Relaxed crystal structures

Sr2Hf7O16 (R-3), relaxed in PBE0:
{"group": "R-3", "cell": {"a": 6.375, "c": 26.678}, "sites": [["Sr", "6c", 0, 0, 0.3337], ["Hf", "3a", 0, 0, 0], ["Hf", "18f", 0.0022, 0.3699, 0.8848], ["O", "6c", 0, 0, 0.2362], ["O", "6c", 0, 0, 0.4296], ["O", "18f", 0.0053, 0.2786, 0.9575], ["O", "18f", 0.0129, 0.2875, 0.1367]]}

SrMnHf7O16 (P1), relaxed in PBE0:
{"group": "P1", "cell": {"a": 6.299, "b": 6.369, "c": 9.585, "alpha": 109.59, "beta": 109.65, "gamma": 60.41}, "sites": [["Mn", "1a", 0.3462, 0.268, 0.0052], ["Sr", "1a", 0.6682, 0.6544, 0.9999], ["Hf", "1a", -0.0025, -0.0031, 0.0011], ["Hf", "1a", 0.2504, 0.5176, 0.6562], ["Hf", "1a", 0.7416, 0.4849, 0.3419], ["Hf", "1a", 0.8895, 0.2561, 0.6575], ["Hf", "1a", 0.1162, 0.739, 0.3413], ["Hf", "1a", 0.5117, 0.889, 0.6557], ["Hf", "1a", 0.4894, 0.1132, 0.3455], ["O", "1a", 0.2362, 0.2363, 0.7023], ["O", "1a", 0.7626, 0.763, 0.2917], ["O", "1a", 0.4198, 0.421, 0.2665], ["O", "1a", 0.5751, 0.5704, 0.7166], ["O", "1a", 0.2162, 0.684, 0.8696], ["O", "1a", 0.7738, 0.3207, 0.1272], ["O", "1a", 0.9913, 0.2338, 0.8811], ["O", "1a", 0.0275, 0.7812, 0.1288], ["O", "1a", 0.648, 0.989, 0.883], ["O", "1a", 0.3281, 0.0343, 0.1223], ["O", "1a", 0.4123, 0.8429, 0.4083], ["O", "1a", 0.5954, 0.1452, 0.5917], ["O", "1a", 0.1547, 0.4103, 0.4091], ["O", "1a", 0.8482, 0.5924, 0.5898], ["O", "1a", 0.8376, 0.1575, 0.4112], ["O", "1a", 0.1548, 0.8502, 0.5883]]}

SrCuHf7O16 (P1), relaxed in PBE0:
{"group": "P1", "cell": {"a": 6.395, "b": 6.293, "c": 9.618, "alpha": 109, "beta": 109.82, "gamma": 60.69}, "sites": [["Cu", "1a", 0.2091, 0.3585, 0.0716], ["Sr", "1a", 0.6398, 0.6781, 0.9968], ["Hf", "1a", -0.0085, -0.0083, -0.0009], ["Hf", "1a", 0.2498, 0.5233, 0.6596], ["Hf", "1a", 0.7428, 0.4823, 0.3412], ["Hf", "1a", 0.8977, 0.2593, 0.6635], ["Hf", "1a", 0.1099, 0.7494, 0.3505], ["Hf", "1a", 0.5183, 0.8905, 0.6562], ["Hf", "1a", 0.4931, 0.113, 0.3538], ["O", "1a", 0.2411, 0.2347, 0.7024], ["O", "1a", 0.7601, 0.7681, 0.2914], ["O", "1a", 0.4193, 0.4251, 0.2706], ["O", "1a", 0.5724, 0.5659, 0.7102], ["O", "1a", 0.2184, 0.7088, 0.8659], ["O", "1a", 0.8038, 0.3096, 0.1386], ["O", "1a", 0.9814, 0.2594, 0.8925], ["O", "1a", 0.0405, 0.7391, 0.1193], ["O", "1a", 0.6888, 0.9552, 0.8689], ["O", "1a", 0.3179, 0.0448, 0.1301], ["O", "1a", 0.4068, 0.8484, 0.4064], ["O", "1a", 0.6087, 0.1359, 0.5922], ["O", "1a", 0.1597, 0.4216, 0.4137], ["O", "1a", 0.8504, 0.5851, 0.5876], ["O", "1a", 0.8403, 0.1551, 0.4116], ["O", "1a", 0.1503, 0.8575, 0.5895]]}

NaSrHf7O16 (P1), relaxed in PBE0:
{"group": "P1", "cell": {"a": 6.353, "b": 6.352, "c": 9.649, "alpha": 109.16, "beta": 109.29, "gamma": 60.26}, "sites": [["Na", "1a", 0.3107, 0.3332, -0.0078], ["Sr", "1a", 0.6614, 0.6753, 0.9953], ["Hf", "1a", 0.0142, -0.0234, -0.0096], ["Hf", "1a", 0.2565, 0.5108, 0.6527], ["Hf", "1a", 0.74, 0.5011, 0.3608], ["Hf", "1a", 0.8884, 0.2478, 0.6587], ["Hf", "1a", 0.1137, 0.746, 0.3418], ["Hf", "1a", 0.5103, 0.8955, 0.6592], ["Hf", "1a", 0.4841, 0.1163, 0.3408], ["O", "1a", 0.2315, 0.2381, 0.7069], ["O", "1a", 0.7619, 0.7586, 0.2888], ["O", "1a", 0.4318, 0.4282, 0.2784], ["O", "1a", 0.5716, 0.5705, 0.7094], ["O", "1a", 0.2375, 0.6739, 0.87], ["O", "1a", 0.7817, 0.3196, 0.134], ["O", "1a", 0.9546, 0.2308, 0.8736], ["O", "1a", 0.0242, 0.7836, 0.1298], ["O", "1a", 0.6789, 0.9648, 0.8745], ["O", "1a", 0.3159, 0.0333, 0.1295], ["O", "1a", 0.4133, 0.8463, 0.4138], ["O", "1a", 0.5848, 0.1508, 0.5884], ["O", "1a", 0.1526, 0.414, 0.4084], ["O", "1a", 0.8511, 0.5947, 0.5913], ["O", "1a", 0.844, 0.1531, 0.411], ["O", "1a", 0.1475, 0.8509, 0.5898]]}

SrNiHf7O16 (P1), relaxed in r2SCAN:
{"group": "P1", "cell": {"a": 6.4, "b": 6.272, "c": 9.599, "alpha": 108.76, "beta": 109.44, "gamma": 60.56}, "sites": [["Ni", "1a", 0.2203, 0.3563, 0.0615], ["Sr", "1a", 0.643, 0.6711, 0.9966], ["Hf", "1a", -0.0101, -0.0095, -0.0034], ["Hf", "1a", 0.2525, 0.5183, 0.6594], ["Hf", "1a", 0.7444, 0.4806, 0.3412], ["Hf", "1a", 0.8959, 0.2561, 0.6605], ["Hf", "1a", 0.1111, 0.7451, 0.3492], ["Hf", "1a", 0.5166, 0.8878, 0.6549], ["Hf", "1a", 0.493, 0.113, 0.3521], ["O", "1a", 0.2393, 0.2313, 0.7023], ["O", "1a", 0.7587, 0.7667, 0.2883], ["O", "1a", 0.426, 0.4252, 0.2735], ["O", "1a", 0.5719, 0.5653, 0.7113], ["O", "1a", 0.2229, 0.6958, 0.8685], ["O", "1a", 0.801, 0.3052, 0.137], ["O", "1a", 0.9793, 0.2488, 0.8863], ["O", "1a", 0.0416, 0.7303, 0.1173], ["O", "1a", 0.6875, 0.955, 0.8678], ["O", "1a", 0.311, 0.0539, 0.1286], ["O", "1a", 0.4041, 0.8504, 0.406], ["O", "1a", 0.6041, 0.1379, 0.5907], ["O", "1a", 0.1583, 0.4185, 0.412], ["O", "1a", 0.8501, 0.5843, 0.5871], ["O", "1a", 0.845, 0.1497, 0.4104], ["O", "1a", 0.1483, 0.8531, 0.5893]]}

SrCdHf7O16 (R3), relaxed in r2SCAN:
{"group": "R3", "cell": {"a": 6.34, "c": 26.605}, "sites": [["Sr", "3a", 0, 0, 0], ["Cd", "3a", 0, 0, 0.3334], ["Hf", "3a", 0, 0, 0.6664], ["Hf", "9b", 0.0008, 0.6291, 0.552], ["Hf", "9b", 0.0388, 0.3358, 0.1149], ["O", "3a", 0, 0, 0.0943], ["O", "3a", 0, 0, 0.2397], ["O", "3a", 0, 0, 0.4327], ["O", "3a", 0, 0, 0.9035], ["O", "9b", 0.0022, 0.7236, 0.6247], ["O", "9b", 0.0147, 0.7276, 0.8033], ["O", "9b", 0.059, 0.3783, 0.1968], ["O", "9b", 0.0619, 0.3729, 0.3747]]}

SrAgHf7O16 (P1), relaxed in r2SCAN:
{"group": "P1", "cell": {"a": 6.378, "b": 6.347, "c": 9.625, "alpha": 109, "beta": 109.18, "gamma": 60.33}, "sites": [["Ag", "1a", 0.2537, 0.3375, 0.0389], ["Sr", "1a", 0.6508, 0.6687, 0.9971], ["Hf", "1a", -0.0147, -0.0046, -0.003], ["Hf", "1a", 0.2502, 0.5205, 0.6593], ["Hf", "1a", 0.7493, 0.4841, 0.3418], ["Hf", "1a", 0.8912, 0.2575, 0.6536], ["Hf", "1a", 0.1139, 0.7462, 0.3478], ["Hf", "1a", 0.5143, 0.889, 0.6553], ["Hf", "1a", 0.4926, 0.1138, 0.3526], ["O", "1a", 0.2363, 0.2344, 0.7017], ["O", "1a", 0.763, 0.7685, 0.293], ["O", "1a", 0.4284, 0.4249, 0.276], ["O", "1a", 0.5708, 0.5674, 0.71], ["O", "1a", 0.2217, 0.6922, 0.8695], ["O", "1a", 0.7949, 0.3187, 0.1337], ["O", "1a", 0.9698, 0.2369, 0.8759], ["O", "1a", 0.0295, 0.7741, 0.1292], ["O", "1a", 0.681, 0.9575, 0.8692], ["O", "1a", 0.3211, 0.0315, 0.1301], ["O", "1a", 0.4099, 0.847, 0.4076], ["O", "1a", 0.5991, 0.1422, 0.5898], ["O", "1a", 0.1566, 0.4162, 0.4107], ["O", "1a", 0.8501, 0.5886, 0.5877], ["O", "1a", 0.8442, 0.1545, 0.4107], ["O", "1a", 0.149, 0.8535, 0.5887]]}

SrCrHf7O16 (P1), relaxed in PBE0:
{"group": "P1", "cell": {"a": 6.387, "b": 6.311, "c": 9.613, "alpha": 108.96, "beta": 109.58, "gamma": 60.65}, "sites": [["Cr", "1a", 0.2246, 0.357, 0.0643], ["Sr", "1a", 0.6411, 0.6762, 0.9967], ["Hf", "1a", -0.0093, -0.006, -0.002], ["Hf", "1a", 0.2505, 0.522, 0.6589], ["Hf", "1a", 0.746, 0.4833, 0.342], ["Hf", "1a", 0.8955, 0.259, 0.6612], ["Hf", "1a", 0.1109, 0.7508, 0.3502], ["Hf", "1a", 0.5176, 0.8908, 0.6562], ["Hf", "1a", 0.4925, 0.113, 0.3523], ["O", "1a", 0.2399, 0.2348, 0.7019], ["O", "1a", 0.7615, 0.7685, 0.2914], ["O", "1a", 0.4229, 0.4266, 0.2733], ["O", "1a", 0.5719, 0.5671, 0.7102], ["O", "1a", 0.2196, 0.7038, 0.8667], ["O", "1a", 0.8009, 0.3124, 0.137], ["O", "1a", 0.9793, 0.2541, 0.8878], ["O", "1a", 0.0417, 0.7466, 0.1209], ["O", "1a", 0.687, 0.9564, 0.8693], ["O", "1a", 0.3202, 0.044, 0.1286], ["O", "1a", 0.4082, 0.8492, 0.4068], ["O", "1a", 0.6053, 0.139, 0.5912], ["O", "1a", 0.1584, 0.4208, 0.4126], ["O", "1a", 0.8504, 0.5863, 0.5876], ["O", "1a", 0.8425, 0.1544, 0.4109], ["O", "1a", 0.1505, 0.8564, 0.5894]]}

LiSrHf7O16 (P1), relaxed in PBE0:
{"group": "P1", "cell": {"a": 6.376, "b": 6.309, "c": 9.643, "alpha": 108.78, "beta": 109.08, "gamma": 60.17}, "sites": [["Li", "1a", 0.2799, 0.3697, 0.0672], ["Sr", "1a", 0.6577, 0.6587, 1.0008], ["Hf", "1a", 0.022, 0, 0.0096], ["Hf", "1a", 0.2508, 0.5162, 0.6587], ["Hf", "1a", 0.7494, 0.4763, 0.3423], ["Hf", "1a", 0.8902, 0.2541, 0.662], ["Hf", "1a", 0.1064, 0.7447, 0.3419], ["Hf", "1a", 0.4979, 0.8849, 0.6394], ["Hf", "1a", 0.4893, 0.117, 0.3483], ["O", "1a", 0.2431, 0.2294, 0.7119], ["O", "1a", 0.7588, 0.7632, 0.2899], ["O", "1a", 0.4277, 0.4315, 0.2859], ["O", "1a", 0.5698, 0.5753, 0.7145], ["O", "1a", 0.2197, 0.6934, 0.8679], ["O", "1a", 0.7818, 0.31, 0.1312], ["O", "1a", 0.952, 0.2346, 0.8746], ["O", "1a", 0.0387, 0.7548, 0.1232], ["O", "1a", 0.69, 0.9506, 0.8661], ["O", "1a", 0.3248, 0.0467, 0.1292], ["O", "1a", 0.4042, 0.853, 0.4078], ["O", "1a", 0.5886, 0.1509, 0.5898], ["O", "1a", 0.1502, 0.4123, 0.4103], ["O", "1a", 0.8493, 0.5855, 0.5897], ["O", "1a", 0.8471, 0.1469, 0.4106], ["O", "1a", 0.1508, 0.8486, 0.5863]]}

LiSrHf7O16 (P1), relaxed in PBEsol:
{"group": "P1", "cell": {"a": 6.343, "b": 6.304, "c": 9.572, "alpha": 109.07, "beta": 109.46, "gamma": 60.36}, "sites": [["Li", "1a", 0.2628, 0.33, 0.0415], ["Sr", "1a", 0.6543, 0.6681, 0.9988], ["Hf", "1a", -0.0031, -0.0034, 0.0001], ["Hf", "1a", 0.2538, 0.512, 0.6551], ["Hf", "1a", 0.7392, 0.4867, 0.3445], ["Hf", "1a", 0.891, 0.2549, 0.6585], ["Hf", "1a", 0.113, 0.7419, 0.3447], ["Hf", "1a", 0.511, 0.8894, 0.6547], ["Hf", "1a", 0.4878, 0.1146, 0.3457], ["O", "1a", 0.2388, 0.2362, 0.7114], ["O", "1a", 0.7604, 0.7645, 0.2897], ["O", "1a", 0.4229, 0.4261, 0.2752], ["O", "1a", 0.5714, 0.5687, 0.7128], ["O", "1a", 0.2237, 0.6936, 0.8675], ["O", "1a", 0.7874, 0.317, 0.1331], ["O", "1a", 0.9658, 0.2388, 0.8787], ["O", "1a", 0.0329, 0.7609, 0.1246], ["O", "1a", 0.6847, 0.9546, 0.8703], ["O", "1a", 0.3184, 0.0384, 0.1281], ["O", "1a", 0.4097, 0.8468, 0.4082], ["O", "1a", 0.5907, 0.1474, 0.5907], ["O", "1a", 0.1522, 0.4155, 0.4101], ["O", "1a", 0.8508, 0.5852, 0.5891], ["O", "1a", 0.843, 0.1509, 0.4098], ["O", "1a", 0.1506, 0.8532, 0.5898]]}

SrMgHf7O16 (P1), relaxed in PBE0:
{"group": "P1", "cell": {"a": 6.368, "b": 6.284, "c": 9.565, "alpha": 108.84, "beta": 109.38, "gamma": 60.61}, "sites": [["Mg", "1a", 0.2521, 0.3509, 0.0411], ["Sr", "1a", 0.6466, 0.6699, 0.9978], ["Hf", "1a", -0.0058, -0.0067, -0.001], ["Hf", "1a", 0.2525, 0.5161, 0.6586], ["Hf", "1a", 0.7425, 0.4827, 0.3424], ["Hf", "1a", 0.8916, 0.2555, 0.6595], ["Hf", "1a", 0.1109, 0.7446, 0.3469], ["Hf", "1a", 0.5153, 0.8891, 0.6565], ["Hf", "1a", 0.4877, 0.113, 0.347], ["O", "1a", 0.2369, 0.2319, 0.7037], ["O", "1a", 0.759, 0.7656, 0.2887], ["O", "1a", 0.423, 0.4254, 0.2725], ["O", "1a", 0.5713, 0.5678, 0.7141], ["O", "1a", 0.2246, 0.6822, 0.8724], ["O", "1a", 0.7897, 0.3097, 0.1337], ["O", "1a", 0.9826, 0.2473, 0.8858], ["O", "1a", 0.0437, 0.735, 0.1178], ["O", "1a", 0.6795, 0.9651, 0.8721], ["O", "1a", 0.3171, 0.0502, 0.1245], ["O", "1a", 0.4058, 0.8486, 0.4069], ["O", "1a", 0.597, 0.1433, 0.5907], ["O", "1a", 0.155, 0.4175, 0.411], ["O", "1a", 0.8486, 0.5847, 0.5882], ["O", "1a", 0.843, 0.1502, 0.4098], ["O", "1a", 0.1486, 0.8518, 0.5903]]}

SrMgHf7O16 (P1), no spin, relaxed in PBE0:
{"group": "P1", "cell": {"a": 6.283, "b": 6.386, "c": 9.57, "alpha": 109.78, "beta": 109.8, "gamma": 60.57}, "sites": [["Mg", "1a", 0.3436, 0.2488, 0.0092], ["Sr", "1a", 0.6677, 0.6507, 1.0001], ["Hf", "1a", -0.0058, -0.0029, 0.0015], ["Hf", "1a", 0.2482, 0.5192, 0.656], ["Hf", "1a", 0.7393, 0.485, 0.3416], ["Hf", "1a", 0.8896, 0.2558, 0.6586], ["Hf", "1a", 0.1183, 0.734, 0.3398], ["Hf", "1a", 0.511, 0.8902, 0.657], ["Hf", "1a", 0.4901, 0.1118, 0.3451], ["O", "1a", 0.2347, 0.2363, 0.6983], ["O", "1a", 0.7632, 0.763, 0.2939], ["O", "1a", 0.4158, 0.4159, 0.2558], ["O", "1a", 0.5758, 0.5696, 0.7171], ["O", "1a", 0.2102, 0.6874, 0.8683], ["O", "1a", 0.7836, 0.3212, 0.1296], ["O", "1a", 0.9989, 0.2338, 0.8837], ["O", "1a", 0.0213, 0.7859, 0.1292], ["O", "1a", 0.6357, 0.9965, 0.8877], ["O", "1a", 0.331, 0.028, 0.1211], ["O", "1a", 0.4123, 0.839, 0.4074], ["O", "1a", 0.5984, 0.1411, 0.5927], ["O", "1a", 0.1584, 0.41, 0.409], ["O", "1a", 0.8471, 0.5948, 0.5898], ["O", "1a", 0.8313, 0.1625, 0.4119], ["O", "1a", 0.1552, 0.8502, 0.5876]]}

SrHgHf7O16 (R3), relaxed in PBE0:
{"group": "R3", "cell": {"a": 6.349, "c": 26.732}, "sites": [["Sr", "3a", 0, 0, 0], ["Hg", "3a", 0, 0, 0.334], ["Hf", "3a", 0, 0, 0.6662], ["Hf", "9b", 0.0015, 0.6304, 0.5518], ["Hf", "9b", 0.0385, 0.3352, 0.1154], ["O", "3a", 0, 0, 0.0943], ["O", "3a", 0, 0, 0.2383], ["O", "3a", 0, 0, 0.4344], ["O", "3a", 0, 0, 0.9033], ["O", "9b", 0.0064, 0.7282, 0.6242], ["O", "9b", 0.0157, 0.7268, 0.8037], ["O", "9b", 0.0581, 0.378, 0.1966], ["O", "9b", 0.0635, 0.3761, 0.3754]]}
